Relaxed structures: amorphous Sb25Ge14Se48.2Te12.8

A learned potential made each cell by melting and quenching, and set its density. DFT then relaxed only the atoms.

A cell of the glass (Ge11Sb20Se38Te10), relaxed in r2SCAN-D3:
79
Lattice="13.6259 0 0 0 13.6259 0 0 0 13.6259" pbc="T T T"
Se 11.752 6.235 0.041
Ge 7.617 8.481 0.343
Ge 3.78 12.487 0.594
Se 11.329 2.309 0.721
Te 2.232 4.92 0.873
Se 8.426 4.532 1.049
Te 5.32 7.589 1.055
Se 11.413 11.524 1.336
Sb 1.89 2.062 1.426
Se 0.303 9.033 1.506
Se 1.711 12.55 1.818
Sb 10.934 4.616 1.891
Te 5.751 11.78 2.026
Se 9.317 8.459 2.058
Sb 5.86 2.513 2.666
Te 9.566 12.588 2.762
Sb 13.069 10.765 3.169
Sb 1.855 7.545 3.25
Se 13.152 6.425 3.417
Se 3.451 1.976 3.484
Se 13.482 2.633 3.624
Se 7.072 0.638 4.004
Sb 8.619 10.101 3.976
Ge 3.998 11.206 4.035
Ge 8.163 6.155 4.187
Se 5.008 8.992 4.51
Se 6.442 4.07 4.767
Sb 8.618 2.565 5.018
Te 11.174 9.776 5.227
Se 1.352 9.159 5.311
Se 1.378 12.938 5.348
Ge 13.461 1.101 5.41
Sb 0.093 4.859 5.383
Te 2.839 5.401 5.414
Se 10.126 5.119 5.49
Se 11.221 0.496 5.974
Se 7.663 7.649 6.118
Ge 5.143 12.348 6.141
Sb 3.492 8.311 6.508
Se 4.525 1.099 6.626
Se 7.472 12.009 6.715
Sb 12.181 7.422 6.803
Se 0.513 2.224 7.41
Se 8.44 2.159 7.584
Sb 9.495 6.538 7.625
Sb 1.829 13.281 7.93
Ge 6.118 2.14 8.033
Te 3.752 11.007 8.041
Se 5.225 4.306 8.231
Sb 11.988 0.979 8.455
Se 13.312 8.901 8.568
Se 13.178 12.302 8.777
Te 12.22 4.833 8.915
Se 8.987 9.465 9.031
Sb 7.286 11.457 9.221
Sb 6.811 5.437 10.017
Se 5.941 0.872 10.081
Se 5.304 7.54 10.119
Se 9.378 12.867 10.1
Te 2.237 3.399 10.378
Sb 12.183 7.704 10.567
Ge 8.116 0.993 11.047
Se 9.278 3.068 10.953
Sb 13.154 3.42 11.137
Sb 2.626 0.74 11.151
Ge 9.336 9.432 11.405
Se 0.915 7.277 11.588
Se 11.579 9.966 11.862
Se 5.724 4.36 12.131
Se 0.331 0.442 12.248
Se 8.735 7.255 12.234
Sb 4.216 6.463 12.262
Se 3.201 11.161 12.332
Te 7.687 10.839 12.834
Ge 0.196 5.376 12.861
Sb 0.727 11.57 13.185
Ge 9.229 2.757 13.348
Se 7.915 0.791 13.409
Se 4.054 1.174 13.46

A cell of the glass (Ge11Sb20Se38Te10), relaxed in r2SCAN-D3:
79
Lattice="13.6259 0 0 0 13.6259 0 0 0 13.6259" pbc="T T T"
Ge 3.369 1.231 0.139
Ge 10.977 12.983 0.068
Se 12.371 1.368 0.405
Te 5.442 4.797 0.737
Se 5.427 10.735 0.764
Sb 2.729 10.878 0.926
Se 5.514 0.819 1.024
Se 13.515 8.86 1.138
Ge 7.896 6.469 1.257
Sb 1.58 6.864 1.321
Te 8.919 2.528 1.443
Se 9.563 9.049 1.42
Se 2.164 2.581 1.666
Sb 5.408 8.36 1.842
Sb 11.535 7.323 1.982
Te 8.811 13.188 2.107
Sb 0.352 0.801 2.339
Se 12.146 11.578 2.852
Se 3.094 8.203 3
Se 2.852 12.163 3.145
Ge 5.28 11.804 3.278
Ge 8.073 3.729 3.642
Se 8.934 5.916 3.621
Te 12.494 2.669 3.872
Se 5.766 4.041 4.226
Sb 10.573 13.072 4.298
Sb 13.52 10.065 4.475
Te 6.01 9.533 4.619
Te 11.678 7.944 4.72
Se 5.76 13.573 4.985
Sb 3.713 1.773 5.069
Se 1.672 4.59 5.391
Se 9.26 11.043 5.415
Se 8.682 2.418 5.581
Se 1.583 0.472 5.94
Sb 0.177 2.62 6.366
Se 4.8 6.404 6.646
Se 13.052 11.312 6.752
Sb 6.148 11.556 6.774
Sb 6.347 3.951 6.862
Sb 10.306 4.103 6.896
Ge 2.49 5.873 7.221
Te 8.66 6.331 7.167
Se 3.468 11.321 7.22
Ge 10.727 11.204 7.253
Se 1.332 7.992 7.353
Se 4.399 2.281 7.497
Te 9.955 13.502 8.152
Ge 3.186 9.171 8.419
Se 6.723 9.292 8.602
Se 10.177 9.355 8.596
Se 9.514 3.109 9.15
Sb 5.048 7.311 9.117
Se 12.44 5.422 9.199
Se 2.66 4.888 9.368
Sb 3.276 12.618 9.719
Sb 12.331 9.208 9.949
Se 13.179 1.589 10.097
Se 6.257 4.539 10.112
Sb 8.676 5.491 10.118
Se 5.789 12.81 10.154
Ge 11.323 0.105 10.343
Se 2.677 10.201 10.547
Sb 0.854 6.363 10.626
Sb 12.013 3.68 11.126
Sb 6.254 10.326 11.091
Te 12.851 11.75 11.061
Se 3.87 2.377 11.759
Se 11.117 7.794 11.796
Se 8.68 11.069 11.794
Se 9.742 0.761 11.978
Ge 5.042 6.23 12.144
Se 7.235 7.684 12.111
Se 0.518 4.595 12.429
Ge 9.251 8.946 12.676
Sb 6.305 2.555 12.79
Se 2.906 7.54 12.855
Se 2.168 12.931 13
Te 9.52 4.938 13.425

A cell of the glass (Ge11Sb20Se38Te10), relaxed in r2SCAN-D3:
79
Lattice="13.6259 0 0 0 13.6259 0 0 0 13.6259" pbc="T T T"
Te 12.84 8.425 0.068
Te 10.246 9.216 0.54
Sb 7.731 2.524 0.862
Se 1.976 5.109 1.255
Sb 11.019 11.851 1.312
Te 4.718 1.688 1.429
Sb 4.047 6.714 1.458
Sb 3.596 10.263 1.686
Sb 1.84 0.034 1.785
Te 6.853 11.205 1.909
Se 13.012 1.005 2.122
Se 7.428 4.782 2.142
Se 1.05 10.999 2.212
Se 12.434 5.268 2.627
Sb 0.001 7.62 2.738
Ge 8.999 12.172 3.027
Sb 10.053 6.959 3.255
Se 8.68 0.936 3.455
Se 7.549 8.085 3.54
Se 3.642 8.234 3.476
Se 11.731 8.8 4.037
Sb 0.487 3.859 4.135
Sb 6.163 0.543 4.435
Te 2.708 0.046 4.524
Sb 13.087 0.865 4.728
Se 5.464 3.02 4.85
Se 2.313 5.452 4.893
Sb 1.346 11.192 4.89
Se 12.478 11.944 4.903
Se 9.249 11.262 5.214
Ge 7.599 9.533 5.381
Se 9.922 5.628 5.461
Se 5.507 10.699 5.513
Sb 10.778 2.396 5.678
Sb 7.444 6.071 5.973
Se 12.871 3.876 6.41
Se 7.074 0.45 6.937
Se 1.628 8.099 7.184
Se 8.035 8.282 7.315
Se 11.228 0.467 7.386
Sb 5.59 2.99 7.491
Sb 1.868 5.54 7.503
Sb 11.766 9.729 7.648
Se 4.496 5.608 7.672
Sb 6.062 11.804 7.817
Se 3.489 12.225 7.889
Se 7.782 4.274 7.968
Se 0.244 11.25 8.235
Se 9.892 11.164 8.607
Se 1.68 1.884 8.736
Ge 10.884 1.437 9.507
Sb 1.32 9.227 9.502
Te 11.945 3.888 9.778
Se 5.012 8.482 10.012
Te 12.33 8.176 10.052
Sb 2.719 13.471 10.065
Ge 4.825 6.003 10.197
Se 8.658 1.389 10.256
Ge 0.145 2.178 10.513
Se 9.027 7.831 10.511
Te 5.046 1.269 10.727
Se 12.407 0.275 10.948
Te 2.135 5.932 10.856
Ge 10.147 10.107 10.882
Ge 9.152 3.709 11.033
Ge 6.98 8.657 11.282
Se 7.368 11.056 11.275
Se 6.834 3.988 12.32
Se 0.975 2.372 12.731
Sb 3.005 4 12.73
Se 3.491 12.045 12.891
Ge 5.149 0.047 13.065
Se 9.597 13.265 13.215
Se 10.206 5.785 13.276
Ge 7.332 12.398 13.299
Te 10.476 3.233 13.474
Se 3.063 8.54 13.487
Ge 7.84 5.751 13.624
Se 6.79 7.872 13.566

A cell of the glass (Ge11Sb20Se39Te11), relaxed in r2SCAN-D3:
81
Lattice="13.7495 0 0 0 13.7495 0 0 0 13.7495" pbc="T T T"
Sb 5.07 9.156 0.093
Se 9.623 3.142 0.257
Se 5.779 3.704 0.314
Se 11.584 7.331 0.308
Se 5.735 13.233 0.457
Ge 9.274 7.437 0.917
Te 2.554 2.034 1.72
Sb 11.941 10.75 1.838
Sb 8.093 1.804 1.903
Se 0.363 9.424 1.949
Te 3.626 7.672 2.049
Se 8.541 9.431 1.969
Se 13.234 13.102 1.974
Se 9.403 13.254 1.982
Se 12.235 4.033 2.449
Se 8.34 5.807 2.358
Se 3.608 11.132 2.731
Sb 0.236 5.867 2.928
Sb 7.219 7.849 3.635
Se 5.634 3.929 3.755
Se 5.802 0.206 3.902
Sb 1.263 11.065 3.89
Te 12.682 0.727 4.089
Sb 3.933 2.023 4.187
Se 9.046 2.465 4.232
Se 10.959 10.77 4.278
Sb 10.877 4.882 4.479
Se 12.388 7.098 4.484
Sb 9.96 13.712 4.455
Ge 4.371 12.245 4.67
Se 1.773 4.774 4.814
Se 8.884 8.161 5.631
Te 1.716 8.709 5.59
Se 2.502 13.033 5.798
Te 12.581 11.563 6.141
Te 5.517 10.465 6.196
Se 5.263 6.718 6.293
Se 12.113 3.371 6.415
Sb 5.686 4.114 6.4
Ge 0.455 4.373 6.733
Se 8.177 4.616 7.036
Ge 7.498 6.884 7.067
Se 6.681 0.827 7.252
Sb 13.417 9.285 7.503
Sb 2.987 10.391 7.537
Se 2.027 2.93 7.879
Se 9.034 10.97 8.013
Se 10.233 0.718 8.144
Se 0.353 6.158 8.341
Sb 11.524 6.882 8.431
Ge 8.269 13.155 8.698
Se 3.687 8.454 9.234
Sb 6.914 10.117 9.229
Se 7.688 7.6 9.312
Ge 5.897 1.393 9.397
Se 13.329 12.268 9.406
Te 5.353 3.896 9.841
Sb 2.555 4.665 9.793
Ge 11.572 0.04 9.942
Te 4.392 13.116 10.215
Se 11.57 8.693 10.319
Sb 1.177 1.073 10.489
Se 10.996 5.141 10.557
Se 12.54 2.08 10.653
Sb 1.895 9.361 10.892
Te 7.904 1.06 11.182
Ge 10.716 7.057 11.826
Se 7.473 10.688 11.85
Ge 13.348 11.45 11.797
Se 1.821 3.241 11.86
Ge 6.316 12.745 11.983
Te 1.062 7.016 12.168
Te 10.793 12.701 12.228
Sb 7.713 3.794 12.317
Se 5.075 7.055 12.299
Se 8.405 7.249 12.46
Se 3.262 10.641 12.687
Se 0.945 13.476 12.758
Sb 4.348 1.64 13.347
Ge 12.47 0.841 13.503
Sb 3.239 5.883 13.679

A cell of the glass (Ge12Sb20Se39Te10), relaxed in r2SCAN-D3:
81
Lattice="13.7299 0 0 0 13.7299 0 0 0 13.7299" pbc="T T T"
Se 6.571 12.536 0.242
Te 6.246 6.456 0.377
Sb 0.761 7.699 0.397
Se 2.372 5.758 1.031
Se 5.079 2.392 1.171
Te 10.522 12.918 1.17
Ge 4.761 13.706 1.153
Se 0.457 11.232 1.287
Se 9.558 5.746 2.079
Ge 8.134 12.002 2.052
Se 3.849 9.242 2.18
Sb 4.461 6.732 2.478
Sb 8.897 3.255 2.57
Sb 1.224 13.464 2.632
Te 12.887 3.55 2.822
Sb 11.99 6.259 2.791
Te 10.833 9.681 2.93
Se 3.76 12.86 3.102
Sb 1.979 3.483 3.318
Ge 13.357 10.37 3.291
Se 7.475 0.212 3.419
Se 6.634 3.735 3.815
Sb 6.296 10.441 3.853
Te 1.003 8.265 4.069
Se 6.733 7.955 4.299
Ge 11.558 0.813 4.483
Se 0.099 12.268 4.667
Se 1.812 1.477 4.994
Se 10.021 3.06 4.951
Se 2.605 5.299 5.065
Se 11.389 6.296 5.41
Sb 9.916 8.797 5.465
Se 4.04 10.395 5.48
Ge 8.278 13.273 5.517
Ge 7.733 3.06 5.807
Se 7.765 11.004 5.985
Ge 13.176 7.778 6.101
Se 10.494 13.169 6.216
Sb 13.225 2.037 6.349
Sb 4.702 8.044 6.526
Se 12.001 9.701 6.816
Se 7.139 1.092 6.975
Sb 4.049 12.553 7.064
Se 7.253 4.832 7.209
Sb 1.658 4.584 7.401
Sb 1.663 11.079 7.944
Se 0.628 6.989 7.962
Se 6.743 8.472 7.991
Te 13.412 13.422 8.004
Se 2.918 1.672 8.43
Te 10.913 2.195 8.512
Se 3.764 5.342 8.849
Se 10.317 6.071 8.831
Se 3.306 8.921 8.826
Se 5.607 12.144 9.07
Sb 8.616 4.173 9.347
Ge 5.416 9.82 9.455
Te 12.927 3.589 9.78
Ge 3.793 3.267 9.93
Se 9.314 9.518 9.894
Sb 1.035 0.774 10.204
Ge 9.232 7.248 10.576
Te 1.694 11.678 10.636
Sb 12.379 8.33 10.784
Te 9.383 12.931 10.824
Se 7.296 6.028 10.906
Se 5.746 2.486 11.031
Se 0.752 7.051 11.595
Se 5.982 9.507 11.702
Se 2.463 3.566 11.925
Sb 4.46 7.393 12.165
Sb 9.732 10.541 12.316
Se 12.332 10.473 12.264
Se 10.711 7.127 12.439
Se 9.93 2.858 12.592
Sb 12.487 3.333 12.591
Ge 10.485 0.522 12.698
Se 12.902 0.728 12.669
Ge 4.141 2.116 12.762
Se 3.259 13.651 13.03
Sb 2.94 9.457 13.515

A cell of the glass (Ge11Sb20Se39Te10), relaxed in r2SCAN-D3:
80
Lattice="13.6835 0 0 0 13.6835 0 0 0 13.6835" pbc="T T T"
Ge 8.458 4.838 0.103
Te 12.681 2.257 0.601
Sb 7.675 12.375 0.585
Te 6.285 3.449 0.681
Sb 12.212 5.289 0.704
Se 1.645 12.978 0.814
Sb 13.442 10.963 1.058
Sb 1.562 2.905 1.686
Te 11.989 8.233 1.667
Se 9.917 4.822 1.947
Te 9.347 8.888 1.908
Se 3.281 7.403 2.016
Se 6.097 10.168 2.403
Se 10.958 12.565 2.411
Se 7.174 0.403 2.595
Te 13.615 4.748 3.212
Ge 4.217 9.174 3.312
Se 6.75 5.985 3.388
Te 2.204 10.803 3.76
Sb 3.576 13.259 3.812
Sb 10.807 0.998 3.931
Ge 8.555 7.421 4.036
Sb 1.928 6.775 4.142
Sb 9.549 11.069 4.145
Sb 6.319 12.46 4.419
Se 13.303 0.93 4.708
Se 3.398 4.71 4.679
Se 10.314 6.25 5.055
Ge 5.27 6.113 5.247
Se 11.606 9.796 5.189
Se 4.31 8.278 5.576
Se 7.858 8.932 5.699
Se 6.536 1.134 5.932
Se 9.759 13.343 5.933
Se 2.864 13.444 6.284
Ge 12.861 2.6 6.6
Sb 10.23 8.185 6.811
Sb 12.223 12.34 6.814
Sb 3.864 2.073 6.892
Se 6.306 5.165 7.173
Se 6.919 11.585 7.729
Se 1.394 2.988 7.833
Te 13.196 7.445 7.895
Ge 6.571 0.171 8.105
Se 0.624 11.135 8.231
Se 12.246 0.872 8.435
Se 3.93 10.312 8.391
Se 10.352 4.585 8.483
Se 3.02 6.659 8.531
Se 10.6 11.036 8.519
Ge 1.075 0.65 8.784
Ge 5.308 6.424 8.982
Se 4.638 1.05 9.217
Se 6.979 8.129 9.198
Se 8.451 1.005 9.344
Ge 11.958 5.848 9.597
Sb 12.695 9.78 9.613
Sb 2.457 8.849 9.892
Sb 5.95 10.468 9.986
Sb 8.711 5.784 10.355
Se 5.385 4.674 10.646
Sb 10.019 12.848 10.787
Se 10.684 7.375 10.945
Se 13.551 4.758 10.97
Se 2.559 11.775 11.122
Se 1.2 1.528 11.254
Ge 12.544 2.516 11.412
Se 8.761 10.909 11.684
Sb 7.101 1.806 11.754
Se 4.276 8.595 11.812
Se 9.593 3.848 11.956
Ge 0.934 13.066 12.253
Se 12.472 12.046 12.408
Te 5.548 13.236 12.624
Se 7.725 6.907 12.944
Sb 5.091 5.731 13.036
Te 9.275 0.822 13.317
Te 2.249 4.646 13.377
Se 1.054 9.154 13.429
Sb 3.23 10.558 13.355
